Relaxed structures from a DFT study of these cases:
- a Si dangling bond (backed by three Si, a model of the Pb1 centre) with B in place of the Si near the interface of Si4O5N2 on Si(001)
- a Si dangling bond (backed by three Si, a model of the Pb1 centre) near the interface of Si4O5N2 on Si(001)

They can include metastable forms and reference structures, such as a clean host or a free molecule. Learned potentials proposed many of the starting structures, and made any amorphous part.

A periodic cell (BH5N22O54Si153, charge -1, net moment 1 μB), relaxed in r2SCAN:
235
Lattice="11.5491 0 0 0 11.5491 0 -0.5436 -0.5228 28.8671" pbc="T T T"
O 10.946 7.327 0.171
O 0.397 11.337 0.301
O 3.316 11.327 0.327
Si 10.306 11.402 0.507
Si 9.307 3.838 0.581
O 5.011 6.034 0.582
Si 2.199 3.607 0.671
Si 4.355 7.529 0.707
Si 4.95 11.246 0.652
Si 5.195 3.297 0.841
Si 9.503 7.447 1.022
Si 1.855 11.27 1.125
B 2.489 7.503 1.364
Si 9.573 1.779 1.815
O 5.505 8.065 1.775
Si 1.853 5.693 1.944
Si 5.434 5.276 2.011
Si 9.569 9.57 1.98
Si 5.49 1.465 2.14
Si 1.847 1.799 2.212
Si 9.406 5.512 2.238
Si 1.862 9.202 2.213
Si 5.521 9.626 2.281
Si 7.59 1.713 3.26
Si 11.377 1.843 3.406
Si 7.385 5.609 3.38
Si 11.469 5.564 3.383
Si 7.611 9.628 3.376
Si 3.634 5.565 3.504
Si 11.422 9.417 3.453
Si 3.695 1.718 3.629
Si 3.645 9.546 3.696
Si 7.502 3.654 4.713
Si 7.502 7.595 4.697
Si 11.399 11.41 4.742
Si 7.588 -0.086 4.803
Si 11.407 3.709 4.825
Si 11.368 7.487 4.791
Si 3.716 3.681 4.907
Si 3.698 7.511 4.859
Si 3.646 11.424 5.022
Si 9.436 3.699 6.129
Si 9.421 7.521 6.118
Si 1.761 3.673 6.223
Si 5.656 3.657 6.208
Si 1.741 7.524 6.178
Si 5.638 7.547 6.173
Si 1.682 11.423 6.239
Si 5.66 11.41 6.203
Si 9.502 11.416 6.156
Si 9.473 1.778 7.533
Si 5.655 5.616 7.54
Si 9.43 5.618 7.524
Si 1.716 9.464 7.525
Si 5.627 9.471 7.542
Si 9.454 9.466 7.495
Si 1.735 1.77 7.598
Si 5.641 1.75 7.58
Si 1.752 5.618 7.567
Si 3.692 1.743 8.908
Si 7.557 1.743 8.923
Si 11.373 1.769 8.941
Si 3.706 5.622 8.906
Si 7.543 5.619 8.935
Si 11.362 5.62 8.916
Si 3.656 9.486 8.862
Si 7.549 9.481 8.899
Si 11.365 9.476 8.894
Si 3.669 7.586 10.246
Si -0.168 -0.169 10.303
Si 3.669 -0.177 10.276
Si 7.539 -0.169 10.311
Si -0.168 3.684 10.285
Si 3.693 3.667 10.252
Si 7.533 3.668 10.261
Si -0.166 7.577 10.264
Si 7.542 7.572 10.27
Si 1.778 3.649 11.629
Si 9.444 3.635 11.611
Si 5.609 3.675 11.62
Si 1.755 7.551 11.649
Si 9.471 7.597 11.624
Si 5.593 7.65 11.603
Si 1.771 -0.179 11.68
Si 5.576 -0.167 11.654
Si 9.466 -0.164 11.68
Si 9.488 5.605 12.84
Si 5.547 5.686 12.843
Si 5.571 1.75 13.013
Si 1.762 5.578 12.959
Si 1.752 1.747 13.057
Si 9.449 1.753 13.054
Si 1.809 9.454 13.076
Si 5.624 9.516 13.106
Si 9.458 9.485 13.074
Si 7.524 5.766 14.043
Si -0.207 5.431 14.25
Si 3.702 5.664 14.308
Si -0.178 1.702 14.442
Si 7.486 1.718 14.383
Si 3.68 1.804 14.436
Si -0.145 9.411 14.402
Si 3.721 9.451 14.525
Si 7.563 9.615 14.516
Si 7.336 3.852 15.291
Si -0.121 7.355 15.535
Si 7.537 7.539 15.595
Si -0.181 -0.244 15.815
Si 3.739 -0.109 15.82
Si -0.258 3.606 15.84
Si 3.618 3.8 15.751
Si 3.741 7.466 15.876
Si 7.624 -0.023 16.061
Si 9.072 3.852 16.757
Si 5.629 4.437 16.805
Si 9.491 7.074 16.786
Si 1.69 6.873 16.935
Si 1.751 0.165 17.033
Si 5.787 6.791 16.956
H 1.736 1.664 17.05
Si 1.709 4.363 17.073
Si 5.581 -0.051 17.319
N 9.288 5.419 17.429
Si 9.683 -0.047 17.484
O 8.306 2.751 17.787
O 1.373 7.835 18.24
O 5.362 10.102 18.223
N 5.651 1.334 18.44
O 6.045 3.944 18.355
N 9.771 7.626 18.428
O 10.244 1.112 18.54
O 6.289 6.964 18.517
O 9.472 10.228 18.472
Si 6.904 2.588 18.614
O 1.985 3.703 18.562
Si 9.697 5.999 18.965
Si 1.843 -0.062 19.371
Si 9.384 8.93 19.434
O 11.128 5.434 19.478
N 3.56 -0.112 19.627
O 3.413 8.659 19.577
Si 4.428 9.931 19.566
Si 1.803 8.366 19.699
Si 4.54 1.312 19.805
Si 7.136 7.053 19.901
Si 10.866 1.318 20.046
N 1.044 1.48 19.963
Si 1.924 3.031 20.043
N 7.796 8.657 20.028
O 7.409 2.304 20.117
N 8.484 5.918 20.145
N 1.182 9.982 20.065
N 3.485 2.516 20.585
O 1.352 7.094 20.692
O 7.56 -0.316 20.825
Si 0.439 5.694 20.837
O 10.369 9.019 20.775
O 5.411 9.696 20.828
O 10.597 -0.013 20.913
O 10.146 2.496 20.906
H 6.137 6.827 20.947
O 1.326 4.289 20.986
Si 7.015 9.731 21.091
Si 7.051 1.173 21.247
Si -0.107 10.19 21.194
N 5.371 1.149 21.355
Si 9.01 5.645 21.758
H 2.905 0.511 22.097
Si 3.884 1.6 22.091
N 10.749 5.864 22.053
O 8.623 4.151 22.24
Si 9.255 2.668 22.279
O 7.999 1.646 22.467
O 8.085 6.69 22.58
O 7.313 9.259 22.624
O 0.535 10.384 22.678
O 5.629 7.435 23.404
Si 7.22 7.811 23.356
O 10.175 2.443 23.575
O 3.959 2.037 23.658
Si 10.958 6.178 23.745
H 1.337 4.848 23.754
O 10.763 7.769 24.053
Si 0.999 10.896 24.178
O 2.503 -0.054 24.372
H 7.077 4.371 24.378
N 0.87 5.518 24.351
O 3.211 8.061 24.369
O 9.647 5.545 24.483
O 0.042 0.555 24.647
Si 4.695 7.496 24.732
Si 3.576 1.041 24.937
Si 10.476 1.673 24.964
N 7.823 7.746 24.956
N 0.864 9.481 25.123
N 7.114 4.949 25.206
Si 10.885 8.765 25.337
O 4.898 0.261 25.448
O 4.602 6.002 25.391
Si 8.384 6.086 25.356
O 9.773 9.929 25.424
O 9.189 0.926 25.609
Si 2.187 8.516 25.572
N 5.356 8.582 25.887
O 10.988 2.796 25.991
Si 1.361 5.583 26.016
N 7.254 10.54 26.041
O 3.018 1.97 26.133
Si 7.035 8.818 26.082
Si 5.734 5.138 26.207
O 1.818 7.111 26.303
Si 8.882 11.016 26.253
O 2.485 4.488 26.412
O 2.957 9.464 26.613
Si 5.914 -0.1 26.685
O 10.868 7.915 26.703
N 5.101 3.659 26.808
Si 3.4 3.293 27.035
N 0.004 5.269 27.024
N 8.87 6.157 26.976
Si 4.401 9.088 27.221
O 6.476 1.28 27.324
Si -0.388 3.627 27.364
Si 10.464 6.524 27.445
O 6.286 6.035 27.456
O 7.45 8.375 27.593
O 9.223 11.005 27.839
N 5.1 10.512 27.91
Si 6.078 2.741 27.951
Si 7.626 6.788 27.992
O 0.741 2.85 28.199
O 9.896 3.599 28.333
O 4.158 7.888 28.25
O 7.444 3.429 28.478
N 3.192 2.973 28.738

A periodic cell (BH5N22O54Si153, charge +1, net moment 1 μB), relaxed in r2SCAN:
235
Lattice="11.5491 0 0 0 11.5491 0 -0.5436 -0.5228 28.8671" pbc="T T T"
O 10.972 7.329 0.162
O 0.401 11.304 0.328
O 3.322 11.313 0.343
Si 10.303 11.394 0.497
Si 2.222 3.576 0.649
Si 9.314 3.833 0.564
O 5.02 6.026 0.575
Si 4.964 11.247 0.639
Si 4.397 7.522 0.697
Si 5.21 3.284 0.82
Si 9.521 7.44 1.001
Si 1.863 11.275 1.119
B 2.506 7.485 1.452
Si 9.572 1.775 1.81
O 5.488 8.057 1.803
Si 5.462 5.262 2
Si 1.828 5.659 1.966
Si 9.562 9.56 1.971
Si 5.5 1.463 2.142
Si 1.837 1.799 2.221
Si 9.414 5.508 2.225
Si 1.842 9.212 2.255
Si 5.535 9.632 2.286
Si 7.597 1.709 3.259
Si 11.364 1.842 3.405
Si 7.402 5.607 3.378
Si 11.448 5.561 3.404
Si 7.619 9.623 3.384
Si 3.675 5.591 3.504
Si 11.388 9.418 3.47
Si 3.697 1.723 3.617
Si 3.672 9.542 3.71
Si 7.5 3.653 4.71
Si 7.509 7.591 4.702
Si 7.587 -0.087 4.806
Si 11.394 3.702 4.839
Si 11.368 7.485 4.807
Si 11.388 11.412 4.756
Si 3.686 3.69 4.902
Si 3.719 7.518 4.894
Si 3.632 11.431 5.026
Si 9.424 3.698 6.137
Si 9.418 7.521 6.128
Si 1.746 3.675 6.232
Si 5.645 3.672 6.19
Si 1.742 7.526 6.185
Si 5.659 7.551 6.192
Si 1.67 11.424 6.248
Si 5.655 11.407 6.198
Si 9.491 11.418 6.166
Si 9.466 1.781 7.539
Si 5.653 5.614 7.547
Si 9.43 5.617 7.529
Si 1.722 9.465 7.535
Si 9.455 9.466 7.501
Si 1.731 1.772 7.606
Si 5.623 1.759 7.567
Si 1.752 5.619 7.575
Si 5.63 9.478 7.551
Si 3.687 1.745 8.912
Si 7.543 1.748 8.913
Si 11.366 1.771 8.944
Si 3.705 5.625 8.911
Si 7.543 5.62 8.938
Si 11.36 5.625 8.919
Si 3.661 9.488 8.869
Si 7.55 9.485 8.904
Si 11.364 9.477 8.897
Si 3.669 7.586 10.249
Si -0.166 -0.167 10.301
Si 3.669 -0.173 10.279
Si 7.534 -0.161 10.307
Si -0.168 3.687 10.283
Si 3.69 3.669 10.253
Si 7.529 3.669 10.257
Si -0.165 7.578 10.265
Si 7.539 7.573 10.269
Si 9.442 3.635 11.607
Si 1.776 3.651 11.63
Si 5.607 3.677 11.619
Si 9.469 7.601 11.621
Si 5.593 7.652 11.605
Si 1.769 -0.177 11.682
Si 5.577 -0.166 11.656
Si 9.464 -0.16 11.673
Si 1.755 7.554 11.65
Si 9.486 5.606 12.832
Si 5.542 5.686 12.841
Si 5.57 1.754 13.011
Si 9.451 1.753 13.048
Si 1.761 5.582 12.956
Si 1.753 1.749 13.055
Si 1.81 9.456 13.076
Si 5.623 9.517 13.105
Si 9.455 9.489 13.067
Si 7.522 5.768 14.041
Si -0.209 5.432 14.247
Si 3.699 5.667 14.309
Si -0.178 1.702 14.441
Si 7.489 1.718 14.381
Si 3.68 1.805 14.437
Si -0.149 9.414 14.399
Si 3.72 9.455 14.525
Si 7.563 9.619 14.513
Si 7.333 3.853 15.284
Si -0.122 7.356 15.528
Si 7.534 7.542 15.589
Si 3.618 3.801 15.746
Si -0.178 -0.243 15.81
Si 3.739 -0.108 15.819
Si -0.257 3.609 15.832
Si 3.74 7.469 15.874
Si 7.625 -0.021 16.057
Si 9.07 3.852 16.755
Si 5.63 4.44 16.804
Si 9.489 7.075 16.785
Si 1.687 6.876 16.935
Si 1.751 0.167 17.032
H 1.732 1.666 17.034
Si 5.787 6.794 16.956
Si 1.71 4.366 17.073
Si 5.583 -0.049 17.321
N 9.286 5.42 17.42
Si 9.687 -0.045 17.485
O 8.305 2.748 17.775
O 1.369 7.841 18.232
O 5.365 10.102 18.215
O 6.05 3.945 18.347
N 5.652 1.337 18.433
N 9.767 7.626 18.42
O 10.247 1.115 18.534
O 6.291 6.965 18.512
O 9.47 10.226 18.462
Si 6.906 2.587 18.612
O 1.986 3.699 18.553
Si 9.696 5.999 18.961
Si 1.847 -0.061 19.372
Si 9.383 8.93 19.43
O 11.129 5.434 19.465
N 3.563 -0.112 19.618
O 3.415 8.659 19.564
Si 4.43 9.93 19.561
Si 1.806 8.368 19.694
Si 4.543 1.313 19.801
Si 7.135 7.054 19.9
Si 10.868 1.319 20.043
N 1.047 1.481 19.956
Si 1.927 3.031 20.038
N 7.797 8.656 20.026
O 7.415 2.302 20.111
N 8.484 5.918 20.141
N 1.185 9.984 20.06
N 3.488 2.517 20.579
O 1.354 7.095 20.682
O 7.563 -0.316 20.822
Si 0.442 5.694 20.824
O 10.371 9.018 20.766
O 5.412 9.695 20.823
O 10.597 -0.014 20.906
O 10.149 2.498 20.901
H 6.136 6.826 20.945
O 1.33 4.292 20.975
Si 7.016 9.732 21.088
Si 7.055 1.173 21.244
Si -0.107 10.19 21.185
N 5.374 1.149 21.349
Si 9.014 5.641 21.751
N 10.754 5.862 22.044
H 2.905 0.516 22.095
Si 3.888 1.602 22.084
O 8.629 4.151 22.243
Si 9.258 2.667 22.273
O 8.002 1.646 22.464
O 8.094 6.683 22.588
O 7.315 9.257 22.622
O 0.533 10.379 22.673
Si 7.226 7.809 23.348
O 5.636 7.431 23.406
O 10.18 2.439 23.571
O 3.968 2.032 23.657
H 1.437 4.974 23.712
Si 10.965 6.179 23.731
O 10.753 7.77 24.036
Si 1.002 10.889 24.166
O 2.507 -0.064 24.37
H 7.082 4.372 24.371
N 0.88 5.528 24.35
O 3.213 8.052 24.374
O 9.67 5.54 24.494
O 0.046 0.545 24.65
Si 4.699 7.489 24.726
Si 3.578 1.032 24.923
Si 10.482 1.667 24.953
N 7.826 7.741 24.956
N 0.866 9.473 25.115
N 7.126 4.942 25.204
Si 8.395 6.082 25.343
Si 10.885 8.761 25.318
O 4.607 5.997 25.393
O 9.775 9.924 25.42
O 4.899 0.254 25.452
O 9.194 0.927 25.612
Si 2.185 8.512 25.569
N 5.358 8.57 25.895
O 11 2.784 25.99
Si 1.372 5.587 26.007
N 7.26 10.533 26.045
O 3.024 1.96 26.129
Si 7.042 8.811 26.079
Si 5.746 5.136 26.196
Si 8.889 11.014 26.24
O 1.836 7.111 26.329
O 2.493 4.49 26.421
O 2.953 9.468 26.612
Si 5.922 -0.105 26.673
O 10.874 7.911 26.69
N 5.111 3.656 26.802
Si 3.412 3.287 27.01
N 0.016 5.268 27.021
N 8.875 6.149 26.973
Si 4.397 9.091 27.206
O 6.487 1.269 27.329
Si -0.384 3.627 27.347
Si 10.469 6.523 27.426
O 6.287 6.027 27.462
O 7.45 8.37 27.598
O 9.238 11.001 27.834
Si 6.092 2.736 27.928
N 5.103 10.506 27.91
Si 7.633 6.782 27.978
O 0.738 2.855 28.208
O 9.908 3.601 28.332
O 4.117 7.904 28.263
O 7.447 3.427 28.477
N 3.206 2.962 28.727

A periodic cell (BH5N22O54Si153, charge +2), relaxed in r2SCAN:
235
Lattice="11.5491 0 0 0 11.5491 0 -0.5436 -0.5228 28.8671" pbc="T T T"
O 10.972 7.329 0.163
O 0.398 11.305 0.341
O 3.322 11.314 0.357
Si 10.299 11.398 0.493
Si 2.221 3.576 0.643
Si 9.311 3.836 0.559
O 5.019 6.025 0.581
Si 4.965 11.252 0.634
Si 4.401 7.523 0.695
Si 5.208 3.282 0.812
Si 9.52 7.44 0.995
Si 1.86 11.278 1.123
B 2.508 7.487 1.454
Si 9.569 1.778 1.816
O 5.49 8.06 1.804
Si 5.461 5.26 2.002
Si 1.829 5.66 1.97
Si 9.556 9.56 1.974
Si 5.502 1.467 2.147
Si 1.835 1.806 2.227
Si 9.414 5.511 2.228
Si 1.838 9.209 2.261
Si 5.533 9.632 2.292
Si 7.597 1.71 3.263
Si 11.362 1.844 3.407
Si 7.402 5.604 3.378
Si 11.447 5.559 3.404
Si 7.617 9.626 3.39
Si 3.672 5.585 3.504
Si 11.381 9.421 3.47
Si 3.696 1.722 3.617
Si 3.665 9.54 3.713
Si 7.499 3.655 4.716
Si 7.508 7.591 4.704
Si 7.586 -0.086 4.812
Si 11.392 3.704 4.845
Si 11.37 7.486 4.809
Si 11.388 11.412 4.763
Si 3.685 3.688 4.908
Si 3.721 7.512 4.897
Si 3.633 11.427 5.031
Si 9.423 3.698 6.139
Si 9.417 7.523 6.127
Si 1.745 3.674 6.234
Si 5.644 3.671 6.193
Si 1.744 7.527 6.185
Si 5.659 7.551 6.193
Si 5.655 11.409 6.202
Si 9.489 11.42 6.17
Si 1.67 11.425 6.251
Si 9.466 1.783 7.542
Si 5.651 5.615 7.548
Si 9.431 5.618 7.529
Si 1.726 9.464 7.538
Si 9.456 9.467 7.502
Si 1.732 1.772 7.609
Si 5.622 1.761 7.571
Si 1.752 5.618 7.575
Si 5.631 9.478 7.553
Si 3.687 1.745 8.915
Si 7.543 1.747 8.914
Si 11.365 1.77 8.944
Si 3.705 5.626 8.911
Si 7.543 5.622 8.935
Si 11.359 5.627 8.918
Si 3.664 9.488 8.872
Si 7.55 9.486 8.904
Si 11.363 9.478 8.896
Si 3.67 7.585 10.25
Si -0.164 -0.167 10.299
Si 3.671 -0.172 10.282
Si 7.535 -0.16 10.305
Si -0.167 3.688 10.28
Si 3.688 3.671 10.253
Si 7.528 3.671 10.254
Si -0.163 7.578 10.262
Si 7.539 7.573 10.266
Si 9.442 3.635 11.603
Si 1.774 3.653 11.631
Si 5.607 3.678 11.617
Si 9.469 7.602 11.618
Si 5.595 7.652 11.606
Si 1.767 -0.176 11.683
Si 5.58 -0.167 11.658
Si 9.464 -0.161 11.669
Si 1.754 7.557 11.65
Si 9.487 5.607 12.825
Si 5.538 5.685 12.838
Si 5.571 1.757 13.009
Si 9.453 1.752 13.041
Si 1.762 5.585 12.951
Si 1.754 1.749 13.051
Si 1.812 9.456 13.076
Si 5.623 9.517 13.103
Si 9.456 9.49 13.063
Si 7.524 5.767 14.041
Si -0.21 5.434 14.246
Si 3.697 5.668 14.311
Si -0.179 1.701 14.441
Si 7.493 1.716 14.38
Si 3.679 1.805 14.437
Si -0.151 9.415 14.4
Si 3.721 9.456 14.527
Si 7.565 9.619 14.513
Si 7.329 3.851 15.278
Si -0.119 7.356 15.526
Si 7.533 7.542 15.584
Si 3.617 3.8 15.743
Si -0.175 -0.243 15.808
Si 3.739 -0.107 15.819
Si -0.252 3.61 15.826
Si 3.741 7.471 15.874
Si 7.626 -0.022 16.055
Si 9.069 3.85 16.757
Si 5.631 4.44 16.805
Si 9.49 7.072 16.787
Si 1.687 6.879 16.939
Si 1.752 0.167 17.036
H 1.727 1.666 17.026
Si 5.788 6.796 16.959
Si 1.712 4.366 17.077
Si 5.582 -0.05 17.325
N 9.287 5.417 17.416
Si 9.691 -0.046 17.49
O 8.304 2.746 17.769
O 1.367 7.844 18.23
O 5.365 10.1 18.211
O 6.053 3.945 18.343
N 5.652 1.337 18.43
N 9.766 7.624 18.417
O 10.248 1.117 18.531
O 6.296 6.964 18.509
O 9.47 10.222 18.456
Si 6.907 2.585 18.614
O 1.988 3.694 18.55
Si 9.695 5.997 18.963
Si 1.848 -0.062 19.379
Si 9.382 8.929 19.431
O 11.13 5.434 19.46
N 3.565 -0.113 19.615
O 3.415 8.657 19.558
Si 4.43 9.928 19.561
Si 1.806 8.368 19.695
Si 4.543 1.312 19.803
Si 7.135 7.053 19.903
Si 10.869 1.319 20.045
N 1.048 1.479 19.955
Si 1.928 3.03 20.04
N 7.797 8.655 20.024
O 7.418 2.3 20.109
N 8.483 5.916 20.14
N 1.186 9.984 20.061
N 3.489 2.516 20.578
O 1.354 7.093 20.678
O 7.564 -0.317 20.818
Si 0.442 5.693 20.822
O 10.373 9.015 20.762
O 5.413 9.693 20.82
O 10.595 -0.017 20.901
O 10.15 2.499 20.9
H 6.133 6.826 20.944
O 1.33 4.291 20.971
Si 7.017 9.732 21.088
Si 7.058 1.171 21.245
Si -0.107 10.188 21.186
N 5.376 1.149 21.348
Si 9.014 5.64 21.752
N 10.754 5.862 22.042
H 2.908 0.515 22.095
Si 3.89 1.602 22.086
O 8.628 4.15 22.242
Si 9.259 2.667 22.274
O 8.005 1.644 22.464
O 8.094 6.682 22.586
O 7.316 9.257 22.621
O 0.531 10.38 22.673
Si 7.227 7.809 23.348
O 5.636 7.432 23.406
O 10.182 2.44 23.57
O 3.97 2.031 23.658
H 1.448 4.99 23.711
Si 10.966 6.179 23.729
O 10.751 7.77 24.035
Si 1.001 10.889 24.166
O 2.507 -0.067 24.369
H 7.083 4.37 24.372
N 0.88 5.529 24.351
O 3.212 8.053 24.375
O 9.671 5.538 24.494
O 0.046 0.544 24.653
Si 4.698 7.49 24.723
Si 3.577 1.03 24.921
Si 10.482 1.666 24.951
N 7.827 7.74 24.956
N 0.865 9.473 25.115
N 7.127 4.941 25.205
Si 8.396 6.081 25.34
Si 10.885 8.761 25.316
O 4.606 5.998 25.394
O 9.774 9.924 25.421
O 4.897 0.252 25.455
O 9.193 0.929 25.611
Si 2.184 8.512 25.569
N 5.359 8.57 25.895
O 10.997 2.784 25.991
Si 1.372 5.59 26.006
N 7.261 10.532 26.047
O 3.023 1.958 26.13
Si 7.043 8.809 26.078
Si 5.746 5.137 26.193
Si 8.889 11.016 26.235
O 1.837 7.111 26.334
O 2.492 4.491 26.425
O 2.951 9.468 26.615
Si 5.924 -0.105 26.671
O 10.873 7.913 26.691
N 5.11 3.656 26.801
Si 3.411 3.286 27.002
N 0.017 5.268 27.023
N 8.875 6.147 26.973
Si 4.396 9.091 27.202
O 6.49 1.267 27.331
Si -0.387 3.629 27.343
Si 10.469 6.524 27.423
O 6.285 6.024 27.465
O 7.449 8.37 27.599
O 9.239 11.005 27.833
Si 6.092 2.734 27.92
N 5.103 10.507 27.912
Si 7.631 6.781 27.972
O 0.731 2.854 28.211
O 9.907 3.603 28.335
O 4.119 7.908 28.266
O 7.442 3.429 28.481
N 3.205 2.961 28.727

A periodic cell (BH5N22O54Si153), relaxed in r2SCAN:
235
Lattice="11.5491 0 0 0 11.5491 0 -0.5436 -0.5228 28.8671" pbc="T T T"
O 10.967 7.334 0.158
O 0.399 11.31 0.31
O 3.318 11.319 0.323
Si 10.302 11.398 0.498
Si 9.311 3.836 0.566
O 5.016 6.034 0.567
Si 4.957 11.25 0.64
Si 2.219 3.583 0.653
Si 4.388 7.527 0.695
Si 5.207 3.293 0.826
Si 9.517 7.448 1.004
Si 1.861 11.279 1.109
B 2.498 7.49 1.447
Si 9.57 1.778 1.801
O 5.479 8.061 1.801
Si 5.456 5.272 1.996
Si 1.821 5.667 1.958
Si 9.564 9.569 1.965
Si 5.492 1.467 2.134
Si 1.835 1.799 2.211
Si 9.407 5.513 2.22
Si 1.841 9.223 2.245
Si 5.53 9.64 2.275
Si 7.591 1.716 3.253
Si 11.361 1.847 3.401
Si 7.395 5.617 3.375
Si 11.443 5.571 3.402
Si 7.616 9.629 3.374
Si 3.67 5.608 3.501
Si 11.391 9.422 3.467
Si 3.691 1.733 3.615
Si 3.673 9.555 3.703
Si 7.495 3.66 4.702
Si 7.502 7.6 4.697
Si 11.383 11.421 4.747
Si 7.58 -0.08 4.796
Si 11.39 3.707 4.83
Si 11.359 7.494 4.803
Si 3.681 3.702 4.892
Si 3.71 7.533 4.887
Si 3.623 11.444 5.019
Si 9.418 3.706 6.132
Si 9.412 7.528 6.127
Si 1.741 3.685 6.227
Si 5.639 3.683 6.185
Si 1.735 7.533 6.182
Si 5.652 7.56 6.188
Si 1.665 11.432 6.242
Si 5.648 11.414 6.191
Si 9.487 11.424 6.158
Si 9.459 1.787 7.532
Si 5.649 5.624 7.543
Si 9.422 5.624 7.527
Si 1.711 9.474 7.529
Si 5.622 9.486 7.547
Si 9.447 9.475 7.498
Si 1.724 1.78 7.599
Si 5.617 1.766 7.559
Si 1.745 5.628 7.572
Si 3.681 1.754 8.906
Si 7.537 1.757 8.909
Si 11.36 1.78 8.94
Si 3.699 5.632 8.908
Si 7.536 5.627 8.938
Si 11.354 5.631 8.918
Si 3.651 9.496 8.864
Si 7.543 9.494 8.902
Si 11.358 9.485 8.896
Si 3.662 7.596 10.247
Si -0.175 -0.158 10.301
Si 3.662 -0.165 10.275
Si 7.526 -0.153 10.306
Si -0.176 3.694 10.284
Si 3.686 3.676 10.252
Si 7.523 3.675 10.259
Si -0.174 7.587 10.265
Si 7.532 7.582 10.269
Si 9.435 3.643 11.608
Si 1.77 3.658 11.628
Si 5.6 3.684 11.619
Si 1.748 7.56 11.648
Si 9.462 7.607 11.622
Si 5.585 7.66 11.602
Si 1.764 -0.168 11.679
Si 5.568 -0.157 11.653
Si 9.456 -0.151 11.674
Si 9.478 5.613 12.836
Si 5.539 5.695 12.841
Si 5.564 1.76 13.012
Si 1.755 5.587 12.957
Si 1.746 1.756 13.056
Si 9.443 1.762 13.052
Si 1.802 9.464 13.074
Si 5.616 9.525 13.104
Si 9.447 9.496 13.068
Si 7.515 5.775 14.04
Si -0.215 5.439 14.245
Si 3.695 5.673 14.305
Si -0.184 1.71 14.44
Si 7.48 1.726 14.38
Si 3.674 1.813 14.435
Si -0.154 9.421 14.396
Si 3.713 9.461 14.523
Si 7.556 9.625 14.512
Si 7.329 3.86 15.287
Si -0.129 7.363 15.528
Si 7.528 7.548 15.591
Si 3.612 3.809 15.748
Si -0.186 -0.236 15.81
Si 3.734 -0.101 15.817
Si -0.265 3.615 15.835
Si 3.734 7.474 15.872
Si 7.619 -0.014 16.058
Si 9.065 3.859 16.752
Si 5.624 4.444 16.803
Si 9.483 7.082 16.781
Si 1.682 6.881 16.929
Si 1.745 0.174 17.028
H 1.728 1.673 17.04
Si 5.78 6.798 16.953
Si 1.702 4.372 17.068
Si 5.578 -0.045 17.316
N 9.28 5.427 17.421
Si 9.678 -0.04 17.48
O 8.301 2.756 17.78
O 1.366 7.843 18.232
O 5.359 10.108 18.217
N 5.648 1.341 18.434
O 6.042 3.951 18.351
N 9.764 7.633 18.421
O 10.24 1.119 18.534
O 6.281 6.971 18.514
O 9.465 10.234 18.465
Si 6.901 2.594 18.61
O 1.98 3.709 18.555
Si 9.691 6.005 18.957
Si 1.84 -0.055 19.365
Si 9.378 8.936 19.428
O 11.123 5.439 19.467
N 3.556 -0.106 19.621
O 3.409 8.665 19.569
Si 4.424 9.937 19.561
Si 1.8 8.373 19.691
Si 4.537 1.318 19.799
Si 7.13 7.059 19.896
Si 10.863 1.325 20.04
N 1.041 1.487 19.956
Si 1.921 3.038 20.035
N 7.792 8.662 20.024
O 7.407 2.309 20.112
N 8.48 5.924 20.14
N 1.178 9.989 20.058
N 3.482 2.523 20.578
O 1.348 7.1 20.684
O 7.557 -0.31 20.824
Si 0.437 5.699 20.823
O 10.364 9.024 20.767
O 5.406 9.701 20.824
O 10.593 -0.006 20.908
O 10.144 2.503 20.901
H 6.135 6.833 20.946
O 1.325 4.297 20.978
Si 7.01 9.737 21.086
Si 7.048 1.179 21.243
Si -0.112 10.196 21.183
N 5.368 1.155 21.349
Si 9.009 5.647 21.748
N 10.748 5.867 22.043
H 2.898 0.522 22.094
Si 3.881 1.608 22.081
O 8.623 4.157 22.24
Si 9.252 2.672 22.272
O 7.995 1.652 22.464
O 8.089 6.688 22.585
O 7.309 9.262 22.62
O 0.53 10.385 22.67
Si 7.221 7.814 23.347
O 5.63 7.435 23.403
O 10.172 2.446 23.571
O 3.96 2.039 23.653
H 1.416 4.959 23.713
Si 10.959 6.184 23.73
O 10.751 7.776 24.034
Si 0.997 10.896 24.165
N 0.874 5.533 24.346
O 2.502 -0.056 24.368
H 7.08 4.376 24.369
O 3.209 8.055 24.368
O 9.662 5.546 24.49
O 0.04 0.552 24.644
Si 4.695 7.493 24.724
Si 3.574 1.04 24.923
Si 10.476 1.673 24.953
N 7.821 7.748 24.952
N 0.861 9.479 25.111
N 7.121 4.949 25.2
Si 8.389 6.089 25.342
Si 10.881 8.767 25.317
O 4.895 0.261 25.445
O 4.603 6 25.389
O 9.771 9.93 25.416
O 9.189 0.931 25.608
Si 2.182 8.517 25.564
N 5.353 8.575 25.891
O 10.995 2.79 25.989
Si 1.368 5.59 26.005
N 7.254 10.538 26.038
O 3.02 1.969 26.126
Si 7.036 8.817 26.077
Si 5.741 5.14 26.196
Si 8.883 11.018 26.241
O 1.829 7.115 26.321
O 2.49 4.495 26.413
O 2.95 9.473 26.603
Si 5.915 -0.1 26.673
O 10.87 7.915 26.686
N 5.107 3.66 26.799
Si 3.408 3.294 27.014
N 0.011 5.272 27.016
N 8.871 6.156 26.969
Si 4.392 9.097 27.206
O 6.479 1.276 27.323
Si -0.387 3.631 27.349
Si 10.465 6.527 27.425
O 6.285 6.035 27.455
O 7.447 8.376 27.592
O 9.232 11.002 27.83
Si 6.087 2.741 27.933
N 5.1 10.511 27.904
Si 7.63 6.788 27.98
O 0.74 2.862 28.202
O 9.905 3.608 28.33
O 4.11 7.906 28.255
O 7.449 3.432 28.466
N 3.204 2.971 28.725
